Relaxed structures from a DFT study of these cases, among others:
- the reaction Hf(C2H5)2* + F* + C2H6(g) → Hf(C2H5)3* + HF(g) at a top Hf atom (originally bonded to 6 F) on HfF4(100)
- the reaction Hf(C2H5)3* + F* → Hf vacancy + HfF(C2H5)3(g) at a top Hf atom (originally bonded to 6 F) on HfF4(100)
- the reaction Hf* + 4 F* → Hf vacancy + HfF4(g) at a top Hf atom (originally bonded to 6 F) on HfF4(100)
- the reaction Hf* + 4 F* + 3 C2H6(g) → Hf vacancy + HfF(C2H5)3(g) + 3 HF(g) at a top Hf atom (originally bonded to 6 F) on HfF4(100)
- the etch reaction HfF4(s) + 3 C2H6(g) → HfF(C2H5)3(g) + 3 HF(g) of bulk HfF4 (C2/c)
- the reaction Hf(C2H5)2* + F* + Zn(C2H5)2(g) → Hf(C2H5)3* + ZnF(C2H5)(g) at a top Hf atom (originally bonded to 6 F) on HfF4(100)
- the reaction Hf* + 4 F* + 3 Zn(C2H5)2(g) → Hf vacancy + HfF(C2H5)3(g) + 3 ZnF(C2H5)(g) at a top Hf atom (originally bonded to 6 F) on HfF4(100)
- a top Hf atom (originally bonded to 6 F) carrying 2 C2H5 (the surface has 2 F fewer) on HfF4(100)

They can include metastable forms and reference structures, such as a clean host or a free molecule. Learned potentials proposed many of the starting structures, and made any amorphous part.

A slab (C6F125H15Hf32), relaxed in r2SCAN+rVV10 with the first 54 atoms held:
178
Lattice="12.5099 0 0 -3.1301 12.1119 0 0 0 32.5" pbc="T T F"
F 6.862 3.337 6
F -0.847 4.198 6.009
F -0.958 9.393 6
F 3.844 10.254 6.009
F 12.185 1.041 6.611
F 3.534 3.062 6.595
F 4.365 7.097 6.611
F 8.224 9.118 6.595
F 9.27 5.714 6.898
F 1.45 11.769 6.898
F 7.005 0.626 7.086
F -0.815 6.682 7.086
F 9.272 3.13 7.294
F 1.452 9.186 7.294
Hf 7.364 2.529 7.61
Hf 10.753 4.718 7.566
Hf -0.456 8.585 7.61
Hf 2.933 10.774 7.566
F 1.586 2.205 8.095
F 6.276 8.261 8.095
F 4.196 5.037 8.199
F 8.885 11.093 8.199
F 5.468 2.561 8.308
F 10.158 8.617 8.308
F 11.482 2.902 8.389
F 3.661 8.958 8.389
Hf -0.117 1.059 8.47
Hf 3.429 3.119 8.461
Hf 4.573 7.115 8.47
Hf 8.118 9.175 8.461
F 7.421 4.031 8.985
F -0.319 5.206 9.028
F -0.399 10.087 8.985
F 4.371 11.262 9.028
F 1.973 4.347 9.243
F 6.662 10.404 9.243
F 10.512 0.708 9.254
F 3.602 1.217 9.28
F 8.157 1.512 9.276
F 6.129 6.044 9.302
F 2.691 6.764 9.254
F 8.292 7.274 9.28
F 0.337 7.568 9.277
F -1.691 12.1 9.302
F 9.638 5.04 9.384
F 1.818 11.096 9.384
F 0.243 1.979 10.409
F 4.248 3.604 10.396
Hf 7.881 5.522 10.368
Hf 1.084 5.927 10.354
F 4.932 8.034 10.41
F 8.938 9.661 10.396
Hf 0.06 11.578 10.368
Hf 5.774 11.983 10.354
F 7.172 0.313 11.44
F 8.664 3.898 11.436
F 6.285 4.602 11.419
F 2.777 5.402 11.427
F -0.655 6.352 11.428
F -1.533 10.653 11.413
F 7.458 11.456 11.423
F 4.672 0.402 11.493
F 2.286 0.922 11.511
F 9.441 1.521 11.505
F 0.609 4.203 11.461
F 9.351 6.425 11.526
F 6.974 6.981 11.51
F 1.631 7.568 11.508
F 0.841 9.962 11.45
F 5.296 10.257 11.453
F 0 0.38 12.337
Hf 0.914 2.276 12.338
F 2.785 3.08 12.346
Hf 4.384 4.428 12.312
Hf 5.606 8.33 12.332
Hf 9.072 10.475 12.302
F 4.688 6.451 12.36
F 7.472 9.138 12.353
F 5.172 2.58 12.744
F 11.43 2.561 12.745
F 3.611 8.628 12.717
F 9.866 8.614 12.714
F 2.513 10.806 13.041
Hf 5.943 0.712 13.126
F 7.552 2.056 13.144
Hf 9.419 2.877 13.105
F 10.366 4.741 13.063
Hf 10.668 6.761 13.136
F -0.252 8.105 13.085
Hf 1.617 8.916 13.115
F 8.064 4.243 13.919
F 5.673 4.793 13.933
F 5.585 9.683 13.942
F -2.146 10.786 13.915
F 4.012 0.503 13.961
F 9.729 0.95 13.977
F 1.62 1.208 13.993
F 0.935 3.617 13.965
F 3.188 4.84 14.009
F -0.225 5.794 14.036
F 8.775 6.588 14.035
F 1.921 7.022 14.026
F 6.352 7.295 14.012
F 0.25 10.229 13.975
F 7.867 10.926 13.986
F 4.418 11.833 14.008
F 10.088 3.184 15.033
F 2.349 9.279 15.025
F 6.024 1.466 15.07
Hf 1.492 5.259 15.137
Hf 7.149 5.693 15.085
F -1.704 7.598 15.059
Hf 6.125 11.344 15.064
Hf -0.693 11.711 15.051
F 0.682 0.05 16.088
F 8.349 0.837 16.145
F 6.719 3.858 16.082
F 6.954 9.731 16.111
F 1.074 11.264 16.148
F -0.178 4.421 16.185
F 8.847 5.139 16.196
F 5.53 6.146 16.224
F 0.574 6.813 16.242
F -1.074 9.978 16.168
F 4.561 10.522 16.234
F 2.873 1.158 16.311
F 2.207 3.651 16.28
F 2.927 6.04 16.381
F 7.74 7.269 16.357
F 7.495 12.086 16.405
Hf 6.904 2.027 16.974
Hf 10.452 4.083 16.964
Hf -0.871 8.065 16.976
Hf 2.634 10.196 16.959
F 11.366 2.241 17.052
F 3.519 8.381 17.148
F 4.849 2.538 17.216
F 10.815 6.157 17.213
F 6.17 0.121 17.275
F 9.656 8.675 17.253
F 0.946 9.005 17.28
F 8.755 2.935 17.368
H 3.723 4.609 17.77
Hf 7.706 8.707 17.779
Hf 12.05 0.416 17.881
Hf 2.939 2.411 17.927
F 5.799 8.192 18.007
Hf 4.293 6.634 18.082
F 1.006 1.968 18.223
H 1.091 4.978 18.253
F 7.988 10.608 18.347
H 5.958 4.495 18.39
H 6.999 5.876 18.413
F -2.11 11.537 18.583
C 3.182 4.503 18.725
H 1.977 6.407 18.72
F 10.707 4.113 18.826
F 2.649 10.247 18.839
F 6.834 2.095 18.852
C 1.903 5.315 18.898
C 6.072 5.485 18.855
F -0.836 7.987 18.853
F 11.122 0.951 19.428
F 3.499 1.405 19.401
F 8.123 7.935 19.443
H 3.866 4.488 19.574
H 1.568 5.235 19.931
C 3.811 7.554 20.023
H 2.801 7.983 19.976
H 4.756 9.512 20.033
C 6.313 5.279 20.354
H 7.15 4.6 20.539
C 4.749 8.601 20.633
H 3.728 6.699 20.715
H 5.776 8.239 20.709
H 5.444 4.849 20.862
H 6.538 6.221 20.853
H 4.434 8.891 21.639
